Relaxed structures: Fm-3m PbS(111) on P63mc CdS(0001)A

4 cells of PbS(111) on 4 of CdS(0001)A, with [10-1] along [11-20]; the film is strained by −1.3% and −1.3% in the plane and +1.6% along its normal. The learned potential PET-MAD placed the film on the substrate, for up to three pairs of terminations. DFT then relaxed up to 6 Å on each side of the interface, with the rest of the substrate held and the rest of the film rigid, and the same atoms of each slab alone.

The strained slab of Fm-3m PbS(111) alone (28 Pb and 28 S atoms), relaxed in r2SCAN+rVV10:
56
Lattice="8.2985 0 0 -4.1492 7.1867 0 0 0 38.4" pbc="T T F"
Pb 0.018 7.121 7.326
Pb 4.169 7.121 7.326
S -2.057 5.869 8.61
S 2.092 5.872 8.612
S 0.007 2.092 8.829
S 4.157 2.092 8.829
Pb 2.089 1.01 10.461
Pb 6.239 1.013 10.462
Pb 0.022 4.551 10.504
Pb 4.173 4.551 10.505
S 2.093 3.413 12.165
S 6.242 3.414 12.166
S 0.011 6.888 12.277
S 4.16 6.888 12.277
Pb 0.016 2.151 13.97
Pb 4.165 2.151 13.97
Pb -2.059 5.744 13.97
Pb 2.091 5.744 13.97
S 2.091 0.953 15.713
S 6.24 0.953 15.713
S 0.016 4.546 15.713
S 4.165 4.546 15.713
Pb 2.091 3.349 17.457
Pb 6.24 3.349 17.457
Pb 0.016 6.942 17.457
Pb 4.165 6.942 17.457
S 0.016 2.151 19.2
S 4.165 2.151 19.2
S -2.059 5.744 19.2
S 2.091 5.744 19.2
Pb 2.091 0.953 20.944
Pb 6.24 0.953 20.944
Pb 0.016 4.546 20.944
Pb 4.165 4.546 20.944
S 2.091 3.349 22.687
S 6.24 3.349 22.687
S 0.016 6.942 22.687
S 4.165 6.942 22.687
Pb 0.016 2.151 24.43
Pb 4.165 2.151 24.43
Pb -2.059 5.744 24.43
Pb 2.091 5.744 24.43
S 0.017 4.617 26.134
S 4.166 4.617 26.134
S 2.093 0.881 26.242
S 6.242 0.881 26.242
Pb 2.093 3.304 27.947
Pb 6.242 3.304 27.947
Pb 0.02 6.939 27.929
Pb 4.17 6.939 27.929
S 0.022 2.237 29.586
S 4.171 2.237 29.586
S -2.055 5.581 29.828
S 2.095 5.581 29.828
Pb 0.021 4.347 31.137
Pb 4.17 4.347 31.137

The interface (28 Cd, 28 Pb and 56 S atoms), relaxed in r2SCAN+rVV10:
112
Lattice="8.2985 0 0 -4.1492 7.1867 0 0 0 61.44" pbc="T T F"
S 2.058 1.144 6.789
S -0.062 4.819 6.791
S 4.183 4.824 6.793
Cd 0.375 2.621 7.774
Cd 3.745 2.622 7.769
Cd 2.059 5.546 7.769
Cd -2.087 5.992 7.75
S -0.014 2.397 10.264
S 4.146 2.396 10.261
S -2.083 5.993 10.315
S 2.067 5.999 10.26
Cd 2.066 1.191 11.096
Cd 6.214 1.201 11.096
Cd -0.017 4.802 11.096
Cd 4.15 4.799 11.096
S 2.075 1.198 13.637
S 6.224 1.198 13.637
S 0 4.791 13.637
S 4.149 4.791 13.637
Cd 0 2.396 14.477
Cd 4.149 2.396 14.477
Cd -2.075 5.989 14.477
Cd 2.075 5.989 14.477
S 0 2.396 17.018
S 4.149 2.396 17.018
S -2.075 5.989 17.018
S 2.075 5.989 17.018
Cd 2.075 1.198 17.857
Cd 6.224 1.198 17.857
Cd 0 4.791 17.857
Cd 4.149 4.791 17.857
S 2.075 1.198 20.398
S 6.224 1.198 20.398
S 0 4.791 20.398
S 4.149 4.791 20.398
Cd 0 2.396 21.238
Cd 4.149 2.396 21.238
Cd -2.075 5.989 21.238
Cd 2.075 5.989 21.238
S 0 2.396 23.778
S 4.149 2.396 23.778
S -2.075 5.989 23.778
S 2.075 5.989 23.778
Cd 2.073 1.203 24.47
Cd -0.004 4.787 24.604
Cd 4.149 4.787 24.607
Cd 6.221 1.234 24.756
S 2.069 1.008 26.92
S 0.061 4.734 27.149
S 4.085 4.734 27.155
S 6.213 1.442 27.397
Cd 2.075 6.155 27.698
Cd -2.074 5.878 27.755
Cd 0.267 2.35 28.214
Cd 3.863 2.353 28.225
S 2.059 2.591 29.933
Pb 2.048 5.244 30.617
Pb -2.099 5.863 30.815
S -0.148 4.412 31.93
S 4.245 4.415 31.921
S 6.184 0.51 32.356
S 2.038 0.541 32.574
Pb 6.204 2.824 33.813
Pb 0.006 6.566 33.995
Pb 4.079 6.563 33.994
Pb 2.053 2.993 34.064
S -0.014 1.864 35.587
S 4.11 1.865 35.594
S 2.037 5.329 35.863
S -2.113 5.383 35.883
Pb 2.046 0.58 37.481
Pb 6.196 0.58 37.481
Pb -0.028 4.173 37.481
Pb 4.121 4.173 37.481
S 2.046 2.975 39.224
S 6.196 2.975 39.224
S -0.028 6.569 39.224
S 4.121 6.569 39.224
Pb -0.028 1.778 40.968
Pb 4.121 1.778 40.968
Pb -2.103 5.371 40.968
Pb 2.046 5.371 40.968
S 2.046 0.58 42.711
S 6.196 0.58 42.711
S -0.028 4.173 42.711
S 4.121 4.173 42.711
Pb 2.046 2.975 44.455
Pb 6.196 2.975 44.455
Pb -0.028 6.569 44.455
Pb 4.121 6.569 44.455
S -0.028 1.778 46.198
S 4.121 1.778 46.198
S -2.103 5.371 46.198
S 2.046 5.371 46.198
Pb 2.046 0.58 47.942
Pb 6.196 0.58 47.942
Pb -0.028 4.173 47.942
Pb 4.121 4.173 47.942
S 2.047 3.046 49.645
S 6.197 3.046 49.645
S -0.026 6.497 49.753
S 4.123 6.497 49.753
Pb -2.099 5.368 51.44
Pb 2.05 5.368 51.44
Pb -0.026 1.733 51.458
Pb 4.123 1.733 51.458
S 2.052 0.666 53.097
S 6.202 0.666 53.097
S -0.024 4.01 53.339
S 4.125 4.01 53.339
Pb 2.051 2.776 54.648
Pb 6.2 2.776 54.648
